Relaxed crystal structures

Cd2Ta2O7 (C2/m), relaxed in r2SCAN:
{"group": "C2/m", "cell": {"a": 6.728, "b": 9.385, "c": 5.474, "beta": 100.28}, "sites": [["Cd", "4g", 0, 0.3087, 0], ["Ta", "4i", 0.2548, 0, 0.3952], ["O", "2c", 0, 0, 0.5], ["O", "4i", 0.4342, 0, 0.7088], ["O", "8j", 0.231, 0.1651, 0.2101]]}

Zn2Ta2O7 (Fd-3m), relaxed in r2SCAN:
{"group": "Fd-3m", "origin": 2, "cell": {"a": 10.17}, "sites": [["Zn", "16c", 0, 0, 0], ["Ta", "16d", 0.5, 0.5, 0.5], ["O", "8a", 0.125, 0.125, 0.125], ["O", "48f", 0.4254, 0.125, 0.125]]}

Zn2V2O7 (Fd-3m), relaxed in r2SCAN:
{"group": "Fd-3m", "origin": 2, "cell": {"a": 9.658}, "sites": [["Zn", "16c", 0, 0, 0], ["V", "16d", 0.5, 0.5, 0.5], ["O", "8a", 0.125, 0.125, 0.125], ["O", "48f", 0.4308, 0.125, 0.125]]}

Cd2V2O7 (Fd-3m), relaxed in r2SCAN:
{"group": "Fd-3m", "origin": 2, "cell": {"a": 9.924}, "sites": [["Cd", "16c", 0, 0, 0], ["V", "16d", 0.5, 0.5, 0.5], ["O", "8a", 0.125, 0.125, 0.125], ["O", "48f", 0.4375, 0.125, 0.125]]}
